Relaxed point defects in CsDySe2 (R-3m)

Each is one defect in a periodic cell, named by the atoms that it adds and removes. Nearby atoms may have rearranged, and its site needn't be the most stable one. Unless it was free, the lattice is the bulk crystal's, which may come from another functional.

Se in place of one Dy atom (Cs12Dy11Se25, charge -2, atomic moments summing to 0.6 μB), relaxed in r2SCAN+rVV10:
48
Lattice="-8.4006 2.425 -8.3115 -2.1001 -8.4877 -8.3115 -10.5007 1.2125 8.3115" pbc="T T T"
Dy -10.479 -3.627 -12.451
Se -10.513 -6.054 -10.871
Se -6.372 -6.038 -10.862
Se -12.501 -2.385 -10.852
Se -8.404 -2.431 -10.896
Cs -16.825 -4.81 -8.339
Cs -4.294 -4.81 -8.274
Cs -14.582 -1.167 -8.271
Cs -10.443 -1.087 -8.28
Cs -12.551 -4.846 -8.215
Cs -8.478 -4.833 -8.214
Cs -6.341 -1.32 -8.218
Se -7.996 -7.33 -5.825
Se -10.489 -3.427 -5.768
Se -4.183 -7.248 -5.665
Se -18.907 -3.64 -5.705
Se -14.724 -3.627 -5.71
Se -8.4 0.052 -5.668
Se -6.283 -3.62 -5.64
Se -12.619 0.035 -5.65
Se -10.471 -7.174 -5.131
Dy -14.802 1.278 -4.179
Dy -14.704 -5.974 -4.065
Dy -12.561 -2.479 -4.147
Dy -8.456 -2.48 -4.118
Dy -16.816 -2.429 -4.141
Dy -4.164 -2.39 -4.144
Dy -10.528 1.235 -4.128
Dy -6.316 1.213 -4.137
Dy -6.274 -5.978 -3.996
Se -14.742 -1.188 -2.651
Se -6.262 -1.174 -2.582
Se -2.045 -1.2 -2.623
Se -12.765 -4.766 -2.523
Se -8.246 -4.752 -2.495
Se -10.513 -1.178 -2.546
Se -12.617 2.44 -2.547
Se -16.829 2.195 -2.407
Cs -10.528 -3.694 -0.079
Cs -12.769 -0.079 -0.086
Cs -4.039 -0.056 -0.061
Cs -12.572 -7.21 -0.02
Cs -8.379 -0.04 -0.001
Se -8.414 -2.511 2.548
Se -10.864 1.09 2.47
Se -12.598 -2.446 2.599
Se -14.721 1.235 2.613
Dy -10.42 -1.189 4.125

Se in place of one Dy atom (Cs12Dy11Se25, charge -4, atomic moments summing to 0.6 μB), relaxed in r2SCAN+rVV10:
48
Lattice="-8.4006 2.425 -8.3115 -2.1001 -8.4877 -8.3115 -10.5007 1.2125 8.3115" pbc="T T T"
Dy -10.467 -3.592 -12.473
Se -8.408 -2.401 -10.955
Se -10.518 -6.035 -10.877
Se -6.351 -6.039 -10.928
Se -12.511 -2.374 -10.89
Cs -4.332 -4.859 -8.291
Cs -16.781 -4.83 -8.341
Cs -12.571 -4.776 -8.26
Cs -8.47 -4.825 -8.264
Cs -10.414 -1.069 -8.327
Cs -6.418 -1.618 -8.11
Se -7.845 -7.293 -6.047
Se -14.723 -3.577 -5.761
Se -10.465 -3.43 -5.784
Se -4.095 -7.269 -5.687
Se -18.897 -3.634 -5.737
Se -8.402 0.033 -5.673
Se -12.601 0.051 -5.655
Se -6.274 -3.661 -5.569
Dy -14.662 -6.011 -4.238
Dy -12.569 -2.464 -4.167
Dy -16.821 -2.386 -4.169
Dy -14.864 1.462 -4.18
Dy -6.329 -6.074 -4.116
Dy -8.458 -2.495 -4.081
Dy -4.159 -2.391 -4.145
Dy -10.52 1.233 -4.147
Dy -6.325 1.227 -4.132
Se -14.739 -1.206 -2.736
Se -2.019 -1.162 -2.684
Se -6.279 -1.15 -2.558
Se -12.6 2.441 -2.564
Se -8.216 -4.753 -2.477
Se -12.808 -4.735 -2.546
Se -10.503 -1.163 -2.531
Se -16.782 1.829 -2.025
Cs -12.531 -7.197 -0.074
Cs -10.53 -3.663 -0.088
Cs -12.938 -0.117 -0.141
Cs -3.933 -0.106 -0.109
Cs -6.182 -3.527 0.034
Cs -8.394 0.163 0.198
Se -11.038 1.166 2.209
Se -8.416 -2.468 2.517
Se -12.611 -2.419 2.588
Se -14.829 1.215 2.598
Dy -10.313 -0.959 4.098
Se -8.389 1.053 4.091

Cs in place of one Se atom (Cs13Dy12Se23, charge +3), loosely relaxed in r2SCAN+rVV10:
48
Lattice="-8.4006 2.425 -8.3115 -2.1001 -8.4877 -8.3115 -10.5007 1.2125 8.3115" pbc="T T T"
Se -12.495 -4.906 -13.935
Dy -10.483 -3.234 -12.803
Se -6.431 -6.127 -10.921
Se -12.483 -2.486 -10.937
Se -8.525 -2.502 -10.923
Cs -10.516 -6.065 -10.774
Cs -16.795 -4.825 -8.36
Cs -4.23 -4.88 -8.33
Cs -10.465 -1.187 -8.316
Cs -6.343 -1.223 -8.33
Cs -8.25 -4.759 -8.108
Cs -12.762 -4.744 -8.119
Se -12.839 -0.137 -5.857
Se -8.376 -7.29 -5.698
Se -14.767 -3.651 -5.654
Se -10.502 -3.608 -5.699
Se -6.246 -3.606 -5.659
Se -18.99 -3.688 -5.641
Se -8.395 0.119 -5.621
Dy -10.873 0.997 -4.502
Dy -5.944 1.029 -4.487
Dy -6.267 -6.067 -4.155
Dy -10.465 -6.04 -4.152
Dy -8.389 -2.393 -4.155
Dy -14.628 -6.066 -4.11
Dy -16.853 -2.453 -4.109
Dy -12.662 -2.483 -4.123
Dy -4.18 -2.414 -4.101
Dy -14.782 1.189 -4.125
Se -10.476 -1.099 -2.664
Se -12.492 2.391 -2.667
Se -12.584 -4.845 -2.577
Se -8.371 -4.833 -2.634
Se -14.74 -1.235 -2.581
Se -2.087 -1.206 -2.58
Se -6.295 -1.082 -2.627
Se -16.789 2.438 -2.579
Cs -6.371 -3.677 -0.097
Cs -12.533 0.042 -0.147
Cs -12.59 -7.269 -0.014
Cs -10.477 -3.644 -0.045
Cs -4.16 0.02 -0.005
Cs -8.392 -0.19 0.19
Se -12.582 -2.187 2.458
Se -14.487 1.109 2.464
Se -10.47 1.231 2.611
Se -8.444 -2.476 2.656
Dy -10.468 -1.148 4.199

Cs in place of one Dy atom (Cs13Dy11Se24, charge -2), relaxed in r2SCAN+rVV10:
48
Lattice="-8.4006 2.425 -8.3115 -2.1001 -8.4877 -8.3115 -10.5007 1.2125 8.3115" pbc="T T T"
Dy -10.495 -3.654 -12.47
Se -10.498 -6.065 -10.879
Se -6.361 -6.044 -10.931
Se -8.413 -2.49 -10.932
Se -12.522 -2.415 -10.897
Cs -16.823 -4.856 -8.371
Cs -10.434 -1.044 -8.378
Cs -12.575 -4.847 -8.259
Cs -4.375 -4.826 -8.253
Cs -6.362 -1.38 -8.253
Cs -8.446 -4.88 -8.249
Cs -14.508 -1.102 -8.243
Se -8.046 -7.446 -5.847
Se -14.719 -3.631 -5.77
Se -10.47 -3.247 -5.842
Se -4.141 -7.292 -5.704
Se -6.309 -3.651 -5.658
Se -18.894 -3.638 -5.741
Se -12.554 0.023 -5.658
Se -8.388 0.057 -5.699
Dy -14.724 -6.051 -4.201
Cs -10.499 -6.066 -4.159
Dy -16.807 -2.432 -4.186
Dy -12.613 -2.422 -4.159
Dy -4.204 -2.425 -4.159
Dy -14.698 1.202 -4.16
Dy -6.307 1.22 -4.158
Dy -6.273 -6.074 -4.116
Dy -8.387 -2.403 -4.118
Dy -10.482 1.227 -4.133
Se -2.085 -1.206 -2.67
Se -14.741 -1.234 -2.648
Se -10.499 -1.194 -2.565
Se -6.253 -1.148 -2.58
Se -12.584 2.411 -2.556
Se -12.947 -4.685 -2.468
Se -16.826 2.039 -2.465
Se -8.064 -4.66 -2.425
Cs -12.55 -7.249 -0.066
Cs -10.515 -3.659 -0.061
Cs -12.793 -0.114 -0.075
Cs -4.022 -0.027 -0.068
Cs -8.381 0.017 0.054
Se -10.838 1.017 2.419
Se -8.399 -2.449 2.543
Se -12.645 -2.49 2.584
Se -14.775 1.204 2.579
Dy -10.496 -1.24 4.112

Dy in place of one Se atom (Cs12Dy13Se23, charge +1, atomic moments summing to 1.2 μB), loosely relaxed in r2SCAN+rVV10:
48
Lattice="-8.4006 2.425 -8.3115 -2.1001 -8.4877 -8.3115 -10.5007 1.2125 8.3115" pbc="T T T"
Dy -10.521 -3.539 -13.138
Se -12.43 -2.597 -11.006
Se -8.575 -2.598 -10.985
Se -6.377 -6.06 -10.883
Dy -10.528 -4.639 -10.37
Cs -16.781 -4.906 -8.345
Cs -6.328 -1.262 -8.298
Cs -14.662 -1.249 -8.308
Cs -10.488 -1.182 -8.233
Cs -12.869 -4.874 -7.98
Cs -8.141 -4.902 -8.037
Se -4.307 -7.323 -5.918
Se -18.818 -3.699 -5.825
Se -8.414 -7.323 -5.66
Se -10.496 -3.673 -5.693
Se -12.595 -0.017 -5.692
Se -8.381 -0.012 -5.689
Se -14.734 -3.635 -5.61
Se -6.242 -3.645 -5.634
Dy -6.284 -6.121 -4.178
Dy -10.482 1.221 -4.235
Dy -6.304 1.183 -4.161
Dy -14.731 -6.079 -4.087
Dy -10.496 -6.086 -4.115
Dy -16.822 -2.449 -4.142
Dy -12.579 -2.425 -4.114
Dy -8.396 -2.446 -4.128
Dy -4.196 -2.382 -4.146
Dy -14.69 1.182 -4.138
Se -12.602 -4.859 -2.577
Se -8.351 -4.887 -2.6
Se -2.1 -1.263 -2.579
Se -14.713 -1.217 -2.589
Se -10.476 -1.168 -2.619
Se -6.312 -1.239 -2.596
Se -16.792 2.368 -2.585
Se -12.483 2.44 -2.607
Cs -14.71 -3.603 -0.068
Cs -10.429 -3.596 -0.072
Cs -12.599 0.098 -0.064
Cs -4.307 -0.068 -0.033
Cs -8.427 -0.036 0.033
Cs -18.884 3.577 -0.048
Se -12.607 -2.205 2.454
Se -8.396 -2.455 2.641
Se -14.707 1.225 2.618
Se -10.517 1.191 2.679
Dy -10.496 -1.222 4.16

Dy in place of one Se atom (Cs12Dy13Se23, charge +3, atomic moments summing to 1.4 μB), loosely relaxed in r2SCAN+rVV10:
48
Lattice="-8.4006 2.425 -8.3115 -2.1001 -8.4877 -8.3115 -10.5007 1.2125 8.3115" pbc="T T T"
Dy -10.138 -2.943 -12.697
Dy -11.452 -5.55 -11.842
Se -12.384 -2.687 -11.022
Se -6.236 -6.061 -10.805
Se -8.288 -2.264 -10.847
Cs -14.786 -1.386 -8.419
Cs -16.798 -4.863 -8.286
Cs -8.405 -4.843 -8.307
Cs -10.463 -1.214 -8.311
Cs -8.336 2.334 -8.277
Cs -6.291 -1.149 -8.228
Cs -12.619 -4.749 -8.132
Se -4.118 -7.224 -5.852
Se -12.926 -0.282 -5.901
Se -8.366 -7.317 -5.736
Se -14.798 -3.724 -5.667
Se -10.473 -3.591 -5.674
Se -6.273 -3.59 -5.695
Se -19.051 -3.711 -5.452
Se -8.45 0.223 -5.372
Dy -6.292 -6.047 -4.29
Dy -10.97 0.497 -4.334
Dy -10.432 -6.046 -4.168
Dy -14.778 1.165 -4.223
Dy -14.67 -6.113 -4.08
Dy -12.721 -2.656 -4.105
Dy -8.366 -2.481 -4.08
Dy -16.767 -2.433 -4.058
Dy -4.167 -2.394 -4.146
Dy -6.092 1.122 -4.006
Se -12.242 2.418 -2.74
Se -8.325 -4.919 -2.635
Se -2.071 -1.257 -2.568
Se -14.677 -1.178 -2.585
Se -16.679 2.464 -2.584
Se -12.572 -4.96 -2.549
Se -10.584 -1.44 -2.504
Se -6.244 -1.291 -2.539
Cs -12.592 0.212 -0.088
Cs -10.471 -3.803 0.036
Cs -14.638 -3.536 -0.01
Cs -4.17 -0.052 0.022
Cs -8.424 -0.034 -0.008
Se -12.52 -2.013 2.422
Se -8.442 -2.467 2.61
Se -10.448 1.302 2.6
Se -14.692 1.221 2.65
Dy -10.37 -1.009 4.179

Dy in place of one Se atom (Cs12Dy13Se23, charge +5), loosely relaxed in r2SCAN+rVV10:
48
Lattice="-8.4006 2.425 -8.3115 -2.1001 -8.4877 -8.3115 -10.5007 1.2125 8.3115" pbc="T T T"
Se -12.303 -4.996 -13.712
Dy -10.158 -3.16 -12.908
Dy -12.094 -5.106 -11.068
Se -6.361 -6.105 -10.857
Se -12.456 -2.529 -10.934
Se -8.473 -2.486 -10.902
Cs -4.179 -4.887 -8.307
Cs -16.746 -4.835 -8.314
Cs -10.425 -1.231 -8.302
Cs -8.343 -4.822 -8.194
Cs -12.69 -4.73 -7.812
Se -12.836 -0.209 -5.867
Se -8.352 -7.333 -5.697
Se -18.862 -3.684 -5.686
Se -6.209 -3.62 -5.682
Se -14.74 -3.671 -5.593
Se -10.456 -3.605 -5.618
Se -8.327 0.042 -5.638
Dy -10.766 0.715 -4.584
Dy -6.476 -5.952 -4.257
Dy -6.025 1.11 -4.302
Dy -4.146 -2.316 -4.155
Dy -14.827 1.112 -4.191
Dy -10.479 -6.064 -4.115
Dy -16.775 -2.462 -4.063
Dy -12.65 -2.53 -4.058
Dy -8.335 -2.406 -4.122
Dy -14.646 -6.078 -4.038
Se -12.407 2.408 -2.656
Se -8.355 -4.854 -2.612
Se -14.687 -1.205 -2.554
Se -10.455 -1.123 -2.616
Se -6.242 -1.149 -2.6
Se -16.713 2.419 -2.566
Se -12.555 -4.884 -2.531
Se -2.082 -1.251 -2.547
Cs -6.393 -3.701 -0.059
Cs -10.435 -3.615 -0.055
Cs -12.549 0.107 -0.077
Cs -16.786 -0.013 0.004
Cs -4.125 -0.009 0.016
Cs -18.837 3.598 -0.009
Cs -8.372 -0.081 0.107
Se -12.54 -2.116 2.442
Se -14.567 1.192 2.555
Se -8.453 -2.478 2.651
Se -10.464 1.235 2.658
Dy -10.425 -1.094 4.227

Dy in place of one Se atom (Cs12Dy13Se23, charge -1, atomic moments summing to 1.3 μB), loosely relaxed in r2SCAN+rVV10:
48
Lattice="-8.4006 2.425 -8.3115 -2.1001 -8.4877 -8.3115 -10.5007 1.2125 8.3115" pbc="T T T"
Se -12.423 -4.961 -13.847
Dy -10.264 -3.363 -12.725
Se -12.478 -2.497 -10.977
Se -6.341 -6.076 -10.888
Se -8.353 -2.349 -10.928
Dy -11.781 -5.348 -10.834
Cs -10.471 -1.319 -8.355
Cs -16.75 -4.898 -8.335
Cs -4.184 -4.918 -8.299
Cs -8.364 -4.806 -8.317
Cs -8.357 2.369 -8.3
Cs -12.817 -4.649 -7.933
Se -12.729 -0.179 -5.862
Se -18.794 -3.63 -5.783
Se -8.319 -0.133 -5.808
Se -8.376 -7.294 -5.749
Se -10.48 -3.671 -5.688
Se -6.254 -3.668 -5.718
Se -14.763 -3.642 -5.598
Dy -10.588 0.856 -4.457
Dy -10.458 -6.089 -4.153
Dy -6.283 -6.087 -4.189
Dy -8.345 -2.472 -4.174
Dy -4.178 -2.422 -4.164
Dy -14.663 1.194 -4.186
Dy -14.737 -6.096 -4.094
Dy -12.611 -2.507 -4.102
Dy -16.787 -2.4 -4.119
Dy -6.36 1.249 -4.149
Se -12.477 2.36 -2.699
Se -12.572 -4.902 -2.556
Se -8.34 -4.904 -2.616
Se -10.469 -1.272 -2.624
Se -14.655 -1.213 -2.563
Se -6.272 -1.203 -2.594
Se -2.073 -1.232 -2.573
Se -16.74 2.407 -2.578
Cs -6.369 -3.688 -0.062
Cs -12.493 0.117 -0.068
Cs -10.434 -3.624 -0.041
Cs -16.713 -0.046 -0.009
Cs -8.406 0.001 -0.026
Cs -4.156 -0.006 0.011
Se -12.555 -2.246 2.445
Se -8.377 -2.424 2.595
Se -14.732 1.244 2.618
Se -10.492 1.256 2.625
Dy -10.434 -1.142 4.144

Dy in place of one Se atom (Cs12Dy13Se23, charge -3), relaxed in r2SCAN+rVV10:
48
Lattice="-8.4006 2.425 -8.3115 -2.1001 -8.4877 -8.3115 -10.5007 1.2125 8.3115" pbc="T T T"
Dy -10.471 -3.785 -12.473
Se -12.6 -2.41 -10.955
Se -6.285 -6.052 -10.9
Se -8.384 -2.417 -10.9
Dy -10.524 -6.067 -10.427
Cs -10.517 -1.276 -8.367
Cs -16.784 -4.87 -8.345
Cs -12.737 -4.755 -8.229
Cs -8.236 -4.759 -8.229
Se -4.25 -7.26 -5.834
Se -18.838 -3.601 -5.849
Se -8.414 -0.051 -5.83
Se -12.62 -0.013 -5.788
Se -8.405 -7.276 -5.73
Se -14.723 -3.625 -5.703
Se -10.502 -3.644 -5.731
Se -6.277 -3.622 -5.719
Dy -10.479 1.225 -4.269
Dy -14.743 -6.061 -4.17
Dy -10.504 -6.064 -4.169
Dy -6.247 -6.077 -4.18
Dy -12.585 -2.407 -4.168
Dy -8.387 -2.376 -4.179
Dy -4.199 -2.421 -4.165
Dy -14.677 1.217 -4.169
Dy -6.414 1.311 -4.157
Dy -16.851 -2.454 -4.149
Se -12.597 -4.845 -2.613
Se -8.39 -4.845 -2.631
Se -14.682 -1.202 -2.61
Se -10.5 -1.196 -2.622
Se -6.29 -1.225 -2.643
Se -2.103 -1.214 -2.6
Se -16.796 2.427 -2.614
Se -12.586 2.417 -2.621
Cs -4.262 0.011 -0.054
Cs -6.332 -3.659 -0.044
Cs -14.664 -3.605 -0.016
Cs -10.507 -3.612 -0.036
Cs -16.756 0.02 -0.014
Cs -12.548 0.028 -0.027
Cs -8.381 -0.166 0.074
Se -12.584 -2.455 2.575
Se -8.401 -2.447 2.607
Se -14.719 1.243 2.574
Se -10.499 1.208 2.596
Dy -10.519 -1.251 4.144
Cs -10.504 1.21 8.3

Dy in place of one Se atom (Cs12Dy13Se23, charge +2, atomic moments summing to 0.6 μB), loosely relaxed in r2SCAN+rVV10:
48
Lattice="-8.4006 2.425 -8.3115 -2.1001 -8.4877 -8.3115 -10.5007 1.2125 8.3115" pbc="T T T"
Dy -10.514 -3.446 -13.206
Se -12.41 -2.614 -10.99
Se -8.588 -2.606 -10.968
Se -6.438 -6.073 -10.886
Dy -10.495 -4.607 -10.453
Cs -16.781 -4.893 -8.348
Cs -14.678 -1.253 -8.305
Cs -6.342 -1.279 -8.309
Cs -10.497 -1.207 -8.243
Cs -12.889 -4.859 -8.005
Cs -8.12 -4.877 -7.984
Se -4.256 -7.346 -5.841
Se -18.851 -3.7 -5.812
Se -8.403 -7.324 -5.651
Se -10.5 -3.672 -5.686
Se -12.625 -0.05 -5.698
Se -8.39 -0.027 -5.697
Se -14.753 -3.646 -5.611
Se -6.214 -3.644 -5.612
Dy -10.546 1.131 -4.269
Dy -6.291 -6.121 -4.157
Dy -6.274 1.141 -4.232
Dy -14.71 -6.07 -4.071
Dy -10.493 -6.078 -4.102
Dy -16.828 -2.453 -4.144
Dy -12.601 -2.46 -4.101
Dy -8.388 -2.453 -4.121
Dy -4.167 -2.391 -4.129
Dy -14.717 1.172 -4.127
Se -8.344 -4.886 -2.591
Se -2.099 -1.253 -2.562
Se -14.733 -1.232 -2.581
Se -10.48 -1.182 -2.616
Se -6.29 -1.214 -2.603
Se -16.797 2.368 -2.578
Se -12.467 2.424 -2.621
Se -12.6 -4.864 -2.548
Cs -14.728 -3.621 -0.067
Cs -10.422 -3.598 -0.073
Cs -12.593 0.106 -0.09
Cs -4.259 -0.053 -0.019
Cs -8.414 0.035 0.035
Cs -18.883 3.559 -0.049
Se -12.589 -2.144 2.425
Se -8.423 -2.446 2.641
Se -14.688 1.217 2.623
Se -10.509 1.214 2.674
Dy -10.499 -1.179 4.158

Dy in place of one Se atom (Cs12Dy13Se23, charge +4, atomic moments summing to 0.4 μB), loosely relaxed in r2SCAN+rVV10:
48
Lattice="-8.4006 2.425 -8.3115 -2.1001 -8.4877 -8.3115 -10.5007 1.2125 8.3115" pbc="T T T"
Se -12.331 -4.988 -13.713
Dy -10.142 -3.216 -12.822
Dy -12.168 -5.076 -11.037
Se -6.336 -6.075 -10.864
Se -12.47 -2.464 -10.926
Se -8.394 -2.406 -10.909
Cs -4.172 -4.895 -8.3
Cs -16.741 -4.848 -8.308
Cs -8.411 -4.846 -8.286
Cs -10.411 -1.244 -8.313
Cs -12.669 -4.747 -7.827
Se -12.766 -0.187 -5.843
Se -8.371 -7.323 -5.719
Se -18.83 -3.663 -5.704
Se -6.226 -3.63 -5.704
Se -8.321 -0.013 -5.677
Se -14.73 -3.66 -5.604
Se -10.452 -3.63 -5.632
Dy -10.689 0.716 -4.508
Dy -6.475 -5.965 -4.276
Dy -4.159 -2.312 -4.159
Dy -14.793 1.13 -4.195
Dy -6.136 1.162 -4.212
Dy -10.483 -6.07 -4.116
Dy -12.631 -2.539 -4.062
Dy -16.755 -2.43 -4.084
Dy -8.339 -2.432 -4.129
Dy -14.671 -6.077 -4.05
Se -8.35 -4.871 -2.608
Se -14.665 -1.204 -2.564
Se -10.474 -1.212 -2.604
Se -6.247 -1.177 -2.595
Se -2.078 -1.244 -2.561
Se -16.713 2.421 -2.574
Se -12.479 2.369 -2.641
Se -12.563 -4.896 -2.532
Cs -6.371 -3.687 -0.045
Cs -10.427 -3.634 -0.043
Cs -16.752 -0.013 0
Cs -8.386 0 0.022
Cs -4.121 -0.006 0.015
Cs -12.556 0.084 -0.037
Cs -18.837 3.593 0.002
Se -12.541 -2.18 2.471
Se -8.418 -2.444 2.618
Se -14.64 1.237 2.599
Se -10.471 1.238 2.653
Dy -10.416 -1.103 4.205

Dy in place of one Cs atom (Cs11Dy13Se24, charge +2), relaxed in r2SCAN+rVV10:
48
Lattice="-8.4006 2.425 -8.3115 -2.1001 -8.4877 -8.3115 -10.5007 1.2125 8.3115" pbc="T T T"
Dy -10.501 -3.656 -12.519
Se -10.496 -6.061 -10.956
Se -6.317 -6.06 -10.922
Se -12.6 -2.445 -10.925
Se -8.406 -2.442 -10.924
Cs -12.586 -4.878 -8.311
Cs -8.428 -4.867 -8.317
Cs -16.675 -4.844 -8.25
Cs -4.256 -4.788 -8.257
Cs -10.544 -1.321 -8.269
Cs -6.271 -1.292 -8.257
Se -4.153 -7.304 -5.834
Se -18.952 -3.665 -5.85
Se -8.402 0.058 -5.835
Se -6.331 -3.655 -5.688
Se -12.622 -0.013 -5.699
Se -8.436 -7.308 -5.645
Se -10.548 -3.653 -5.647
Se -14.645 -3.637 -5.639
Dy -6.281 -6.098 -4.155
Dy -14.758 -6.035 -4.183
Dy -10.443 -6.029 -4.18
Dy -4.318 -2.492 -4.159
Dy -16.833 -2.445 -4.16
Dy -8.423 -2.39 -4.157
Dy -10.461 1.238 -4.21
Dy -6.314 1.223 -4.209
Dy -12.593 -2.339 -4.131
Dy -14.624 1.176 -4.13
Se -8.393 -4.845 -2.612
Se -14.709 -1.218 -2.592
Se -10.493 -1.184 -2.611
Se -6.32 -1.2 -2.615
Se -12.576 2.419 -2.61
Se -12.59 -4.995 -2.375
Se -1.946 -1.126 -2.356
Se -16.916 2.503 -2.38
Cs -6.317 -3.647 0.001
Cs -12.576 0.015 0.012
Cs -8.414 0.026 0.002
Cs -4.312 0.019 0.043
Cs -10.436 -3.528 0.059
Se -12.623 -2.363 2.658
Se -8.371 -2.381 2.673
Se -14.657 1.162 2.657
Se -10.499 1.213 2.688
Dy -10.505 -1.276 4.127
Dy -10.477 1.22 7.381

Dy in place of one Cs atom (Cs11Dy13Se24, charge +1, atomic moments summing to 0.5 μB), loosely relaxed in r2SCAN+rVV10:
48
Lattice="-8.4006 2.425 -8.3115 -2.1001 -8.4877 -8.3115 -10.5007 1.2125 8.3115" pbc="T T T"
Dy -10.496 -3.65 -12.508
Se -10.495 -6.059 -10.93
Se -6.32 -6.055 -10.911
Se -12.599 -2.443 -10.912
Se -8.404 -2.444 -10.907
Cs -12.603 -4.874 -8.304
Cs -8.414 -4.858 -8.304
Cs -16.719 -4.838 -8.264
Cs -4.236 -4.815 -8.261
Cs -10.534 -1.3 -8.271
Cs -6.282 -1.267 -8.263
Cs -14.725 -1.226 -8.304
Se -4.161 -7.298 -5.812
Se -18.945 -3.663 -5.823
Se -8.4 0.048 -5.818
Se -8.425 -7.308 -5.67
Se -14.664 -3.637 -5.652
Se -10.543 -3.646 -5.667
Se -6.303 -3.641 -5.684
Se -12.628 -0.014 -5.694
Dy -6.287 -6.082 -4.154
Dy -14.749 -6.037 -4.155
Dy -10.439 -6.031 -4.19
Dy -16.827 -2.439 -4.162
Dy -8.409 -2.401 -4.157
Dy -10.464 1.236 -4.2
Dy -6.313 1.224 -4.196
Dy -4.253 -2.459 -4.138
Dy -12.6 -2.365 -4.126
Dy -14.661 1.187 -4.122
Se -8.389 -4.839 -2.6
Se -14.701 -1.213 -2.578
Se -10.496 -1.186 -2.613
Se -6.318 -1.2 -2.603
Se -12.575 2.418 -2.613
Se -12.567 -4.99 -2.409
Se -2.016 -1.161 -2.423
Se -16.89 2.518 -2.418
Cs -12.572 0.017 0.021
Cs -8.421 0.009 0.009
Cs -4.287 0.02 0.037
Cs -10.452 -3.566 0.05
Se -12.605 -2.38 2.63
Se -14.663 1.181 2.634
Se -8.384 -2.405 2.659
Se -10.507 1.208 2.681
Dy -10.5 -1.258 4.169
Dy -10.508 1.199 7.344
